Relaxed crystal structures

Pd2HfTaSe6 (P-3m1), relaxed in r2SCAN+rVV10:
{"group": "P-3m1", "cell": {"a": 3.621, "c": 19.1}, "sites": [["Pd", "2c", 0, 0, 0.2052], ["Hf", "1a", 0, 0, 0], ["Ta", "1b", 0, 0, 0.5], ["Se", "2d", "1/3", "2/3", 0.0856], ["Se", "2d", "1/3", "2/3", 0.4175], ["Se", "2d", "1/3", "2/3", 0.7323]]}

Pd2HfTaSe6 (Cm), relaxed in r2SCAN+rVV10:
{"group": "Cm", "cell": {"a": 12.987, "b": 3.62, "c": 9.722, "beta": 95.53}, "sites": [["Pd", "2a", 0, 0, 0], ["Pd", "2a", -0.0483, 0, 0.5273], ["Ta", "2a", -0.0355, 0.5, 0.286], ["Hf", "2a", 0.0329, 0.5, 0.7632], ["Se", "2a", 0.1, 0, 0.2232], ["Se", "2a", 0.8542, 0, 0.1422], ["Se", "2a", 0.0947, 0.5, 0.5177], ["Se", "2a", 0.8256, 0.5, 0.4452], ["Se", "2a", 0.1605, 0, 0.8759], ["Se", "2a", 0.8828, 0, 0.7744]]}

Pd2HfTaSe6 (Cm), no spin, relaxed in r2SCAN+rVV10:
{"group": "Cm", "cell": {"a": 12.92, "b": 3.56, "c": 9.914, "beta": 95.42}, "sites": [["Pd", "2a", 0, 0, 0], ["Pd", "2a", -0.0525, 0, 0.5352], ["Hf", "2a", -0.0385, 0.5, 0.2789], ["Ta", "2a", 0.0283, 0.5, 0.7618], ["Se", "2a", 0.1043, 0, 0.2199], ["Se", "2a", 0.8481, 0, 0.1326], ["Se", "2a", 0.09, 0.5, 0.5335], ["Se", "2a", 0.8206, 0.5, 0.4503], ["Se", "2a", 0.1552, 0, 0.8681], ["Se", "2a", 0.8836, 0, 0.7805]]}

Pd2HfTaSe6 (C2/m), relaxed in r2SCAN+rVV10:
{"group": "C2/m", "cell": {"a": 13.804, "b": 3.594, "c": 19.544, "beta": 109.56}, "sites": [["Pd", "2a", 0, 0, 0], ["Pd", "4i", 0.0304, 0, 0.2714], ["Pd", "2d", 0, 0.5, 0.5], ["Ta", "4i", 0.5146, 0, 0.147], ["Hf", "4i", 0.6558, 0, 0.4186], ["Se", "4i", 0.1349, 0, 0.1185], ["Se", "4i", 0.8836, 0, 0.0712], ["Se", "4i", 0.6597, 0, 0.2761], ["Se", "4i", 0.4007, 0, 0.2256], ["Se", "4i", 0.0082, 0, 0.4], ["Se", "4i", 0.3022, 0, 0.4367]]}

Pd2HfTaSe6 (C2/m), relaxed in r2SCAN+rVV10:
{"group": "C2/m", "cell": {"a": 12.924, "b": 3.596, "c": 19.67, "beta": 94.52}, "sites": [["Pd", "2a", 0, 0, 0], ["Pd", "2c", 0, 0, 0.5], ["Pd", "4i", 0.9556, 0, 0.2607], ["Ta", "4i", 0.4692, 0, 0.1396], ["Hf", "4i", 0.5374, 0, 0.3785], ["Se", "4i", 0.1052, 0, 0.1082], ["Se", "4i", 0.8541, 0, 0.0723], ["Se", "4i", 0.5965, 0, 0.2558], ["Se", "4i", 0.3304, 0, 0.2223], ["Se", "4i", 0.1615, 0, 0.4366], ["Se", "4i", 0.8879, 0, 0.3865]]}

Pd2HfTaSe6 (P2/m), relaxed in r2SCAN+rVV10:
{"group": "P2/m", "cell": {"a": 6.688, "b": 3.627, "c": 18.907, "beta": 90.82}, "sites": [["Pd", "2m", 0.2124, 0, 0], ["Pd", "2m", 0.3248, 0, 0.2717], ["Ta", "2n", 0.2785, 0.5, 0.1508], ["Hf", "1c", 0, 0, 0.5], ["Hf", "1h", 0.5, 0.5, 0.5], ["Se", "2m", 0.488, 0, 0.0855], ["Se", "2m", 0.0124, 0, 0.1099], ["Se", "2n", 0.5634, 0.5, 0.2412], ["Se", "2n", 0.072, 0.5, 0.2621], ["Se", "2m", 0.3272, 0, 0.4157], ["Se", "2n", 0.823, 0.5, 0.4188]]}

Pd2HfTaSe6 (C2/m), relaxed in r2SCAN+rVV10:
{"group": "C2/m", "cell": {"a": 13.83, "b": 3.609, "c": 74.604, "beta": 98.11}, "sites": [["Pd", "4i", 0.2455, 0, 0.0852], ["Pd", "4i", 0.2092, 0, 0.1529], ["Pd", "4i", 0.2813, 0, 0.0176], ["Pd", "4i", 0.7325, 0, 0.2555], ["Pd", "4i", 0.6907, 0, 0.3234], ["Pd", "4i", 0.7707, 0, 0.1879], ["Pd", "4i", 0.0965, 0, 0.3809], ["Pd", "4i", 0.366, 0, 0.4599], ["Ta", "4i", 0.7242, 0, 0.1222], ["Ta", "4i", 0.7667, 0, 0.0483], ["Ta", "4i", 0.2079, 0, 0.2922], ["Ta", "4i", 0.2554, 0, 0.2185], ["Hf", "4i", 0.2758, 0, 0.3594], ["Hf", "4i", 0.915, 0, 0.3992], ["Hf", "4i", 0.5473, 0, 0.4405], ["Hf", "4i", 0.1831, 0, 0.4796], ["Se", "4i", 0.3505, 0, 0.1144], ["Se", "4i", 0.1129, 0, 0.1038], ["Se", "4i", 0.1405, 0, 0.0561], ["Se", "4i", 0.3781, 0, 0.0667], ["Se", "4i", 0.8342, 0, 0.1533], ["Se", "4i", 0.591, 0, 0.1426], ["Se", "4i", 0.6564, 0, 0.0172], ["Se", "4i", 0.8996, 0, 0.0278], ["Se", "4i", 0.8354, 0, 0.2849], ["Se", "4i", 0.5975, 0, 0.2736], ["Se", "4i", 0.6287, 0, 0.2263], ["Se", "4i", 0.8659, 0, 0.2371], ["Se", "4i", 0.3181, 0, 0.3242], ["Se", "4i", 0.0738, 0, 0.3121], ["Se", "4i", 0.1453, 0, 0.1875], ["Se", "4i", 0.3891, 0, 0.1982], ["Se", "4i", 0.9181, 0, 0.3637], ["Se", "4i", 0.6351, 0, 0.3557], ["Se", "4i", 0.5591, 0, 0.4051], ["Se", "4i", 0.2767, 0, 0.396], ["Se", "4i", 0.187, 0, 0.4437], ["Se", "4i", 0.9043, 0, 0.4351], ["Se", "4i", 0.8261, 0, 0.4847], ["Se", "4i", 0.5438, 0, 0.4766]]}

Pd2HfTaSe6 (C2/m), relaxed in r2SCAN+rVV10:
{"group": "C2/m", "cell": {"a": 13.548, "b": 3.614, "c": 76.992, "beta": 98.78}, "sites": [["Pd", "2b", 0, 0.5, 0], ["Pd", "2c", 0, 0, 0.5], ["Pd", "4i", 0.2903, 0, 0.1756], ["Pd", "4i", 0.8952, 0, 0.0878], ["Pd", "4i", 0.8655, 0, 0.1528], ["Pd", "4i", 0.9248, 0, 0.0228], ["Pd", "4i", 0.6854, 0, 0.2634], ["Pd", "4i", 0.6609, 0, 0.3301], ["Pd", "4i", 0.715, 0, 0.1984], ["Ta", "4i", 0.3821, 0, 0.1238], ["Ta", "4i", 0.4083, 0, 0.0518], ["Ta", "4i", 0.17, 0, 0.2993], ["Ta", "4i", 0.1985, 0, 0.2274], ["Hf", "4i", 0.2588, 0, 0.3641], ["Hf", "4i", 0.905, 0, 0.402], ["Hf", "4i", 0.5432, 0, 0.4406], ["Hf", "4i", 0.1798, 0, 0.4804], ["Se", "4i", 1.0085, 0, 0.1157], ["Se", "4i", 0.7647, 0, 0.1065], ["Se", "4i", 0.7819, 0, 0.0599], ["Se", "4i", 0.0257, 0, 0.0691], ["Se", "4i", 0.4899, 0, 0.1541], ["Se", "4i", 0.2385, 0, 0.144], ["Se", "4i", 0.3004, 0, 0.0216], ["Se", "4i", 0.5518, 0, 0.0316], ["Se", "4i", 0.7973, 0, 0.2914], ["Se", "4i", 0.553, 0, 0.2819], ["Se", "4i", 0.5721, 0, 0.2355], ["Se", "4i", 0.8158, 0, 0.2447], ["Se", "4i", 0.2903, 0, 0.3294], ["Se", "4i", 0.04, 0, 0.3198], ["Se", "4i", 0.0905, 0, 0.1972], ["Se", "4i", 0.3422, 0, 0.2073], ["Se", "4i", 0.9067, 0, 0.3681], ["Se", "4i", 0.6208, 0, 0.3622], ["Se", "4i", 0.5505, 0, 0.4067], ["Se", "4i", 0.2629, 0, 0.3991], ["Se", "4i", 0.1878, 0, 0.446], ["Se", "4i", 0.9004, 0, 0.4372], ["Se", "4i", 0.8207, 0, 0.4841], ["Se", "4i", 0.535, 0, 0.4756]]}

Pd2HfTaSe6 (C2/m), relaxed in r2SCAN+rVV10:
{"group": "C2/m", "cell": {"a": 13.319, "b": 3.58, "c": 40.4, "beta": 108.96}, "sites": [["Pd", "4i", 0.4748, 0, 0.2595], ["Pd", "4i", 0.5154, 0, 0.3921], ["Pd", "4i", 0.44, 0, 0.1275], ["Pd", "4i", 0.3315, 0, 0.0065], ["Ta", "4i", -0.0049, 0, 0.3315], ["Ta", "4i", 0.9569, 0, 0.1879], ["Hf", "4i", 0.153, 0, 0.4622], ["Hf", "4i", 0.8206, 0, 0.06], ["Se", "4i", 0.6167, 0, 0.3157], ["Se", "4i", 0.3582, 0, 0.2957], ["Se", "4i", 0.3341, 0, 0.2029], ["Se", "4i", 0.5931, 0, 0.2239], ["Se", "4i", 0.1475, 0, 0.3918], ["Se", "4i", 0.8812, 0, 0.3711], ["Se", "4i", 0.8052, 0, 0.1257], ["Se", "4i", 0.0741, 0, 0.1496], ["Se", "4i", 0.5074, 0, 0.4557], ["Se", "4i", 0.8059, 0, 0.4695], ["Se", "4i", 0.4738, 0, 0.0665], ["Se", "4i", 0.1617, 0, 0.0405]]}

Pd7Hf2Ta2Se12 (C2/m), no spin, relaxed in r2SCAN+rVV10:
{"group": "C2/m", "cell": {"a": 12.88, "b": 3.521, "c": 21.727, "beta": 99.38}, "sites": [["Pd", "2a", 0, 0, 0], ["Pd", "4i", 0.9551, 0, 0.2345], ["Pd", "4i", 0.9581, 0, 0.4421], ["Pd", "4i", 0.63, 0, 0.4784], ["Ta", "4i", 0.4761, 0, 0.1283], ["Hf", "4i", 0.5232, 0, 0.3589], ["Se", "4i", 0.1116, 0, 0.1023], ["Se", "4i", 0.8565, 0, 0.0614], ["Se", "4i", 0.5952, 0, 0.2454], ["Se", "4i", 0.3295, 0, 0.1923], ["Se", "4i", 0.8661, 0, 0.3335], ["Se", "4i", 0.183, 0, 0.4069]]}

Pd2HfTaSe6 (C2/m), relaxed in r2SCAN+rVV10:
{"group": "C2/m", "cell": {"a": 13.275, "b": 3.587, "c": 77.796, "beta": 99.77}, "sites": [["Pd", "4i", 0.4627, 0, 0.341], ["Pd", "4i", 0.7671, 0, 0.0824], ["Pd", "4i", 0.4361, 0, 0.4071], ["Pd", "4i", 0.7876, 0, 0.0168], ["Pd", "4i", 0.493, 0, 0.2753], ["Pd", "4i", 0.7382, 0, 0.1482], ["Pd", "4i", 0.4444, 0, 0.215], ["Pd", "4i", 0.7875, 0, 0.2085], ["Ta", "4i", 0.9469, 0, 0.3769], ["Ta", "4i", 0.2805, 0, 0.0464], ["Ta", "4i", 0.9802, 0, 0.3054], ["Ta", "4i", 0.2507, 0, 0.1181], ["Hf", "4i", 0.907, 0, 0.2416], ["Hf", "4i", 0.3246, 0, 0.1818], ["Hf", "4i", 0.035, 0, 0.4418], ["Hf", "4i", 0.6813, 0, 0.4803], ["Se", "4i", 0.5768, 0, 0.3691], ["Se", "4i", 0.6516, 0, 0.0545], ["Se", "4i", 0.3275, 0, 0.359], ["Se", "4i", 0.9005, 0, 0.0641], ["Se", "4i", 0.3497, 0, 0.3128], ["Se", "4i", 0.8808, 0, 0.1106], ["Se", "4i", 0.5989, 0, 0.3233], ["Se", "4i", 0.6315, 0, 0.1002], ["Se", "4i", 0.0688, 0, 0.4071], ["Se", "4i", 0.1568, 0, 0.0169], ["Se", "4i", 0.8122, 0, 0.3964], ["Se", "4i", 0.4139, 0, 0.0264], ["Se", "4i", 0.8589, 0, 0.2744], ["Se", "4i", 0.3724, 0, 0.1491], ["Se", "4i", 0.1165, 0, 0.2862], ["Se", "4i", 0.1146, 0, 0.1373], ["Se", "4i", 0.5572, 0, 0.2449], ["Se", "4i", 0.6744, 0, 0.1786], ["Se", "4i", 0.2574, 0, 0.2319], ["Se", "4i", 0.9742, 0, 0.1916], ["Se", "4i", 0.3923, 0, 0.4384], ["Se", "4i", 0.6849, 0, 0.4464], ["Se", "4i", 0.0339, 0, 0.476], ["Se", "4i", 0.3283, 0, 0.4855]]}

Pd2HfTaSe6 (P-1), relaxed in r2SCAN+rVV10:
{"group": "P-1", "cell": {"a": 3.644, "b": 12.815, "c": 19.81, "alpha": 101.95, "beta": 90.56, "gamma": 90.99}, "sites": [["Pd", "2i", 0.0828, 0.01, 0.3467], ["Pd", "2i", 0.3096, 0.4055, 0.33], ["Pd", "2i", 0.4159, 0.7485, 0.4988], ["Pd", "2i", 0.4816, 0.1969, 0.6911], ["Hf", "1a", 0, 0, 0], ["Hf", "1c", 0, 0.5, 0], ["Hf", "2i", 0.4992, 0.2499, 0.002], ["Ta", "2i", 0.0075, 0.6232, 0.3138], ["Ta", "2i", 0.4089, 0.8127, 0.6584], ["Se", "2i", 0.0076, 0.3613, 0.0834], ["Se", "2i", 0.0093, 0.8596, 0.081], ["Se", "2i", 0.007, 0.7366, 0.2254], ["Se", "2i", 0.0302, 0.8069, 0.4001], ["Se", "2i", 0.0984, 0.2335, 0.2561], ["Se", "2i", 0.106, 0.3082, 0.4196], ["Se", "2i", 0.4092, 0.9328, 0.5679], ["Se", "2i", 0.4207, 0.9973, 0.7409], ["Se", "2i", 0.4929, 0.4183, 0.5972], ["Se", "2i", 0.5097, 0.4953, 0.7602], ["Se", "2i", 0.4909, 0.8907, 0.9167], ["Se", "2i", 0.4916, 0.389, 0.9188]]}
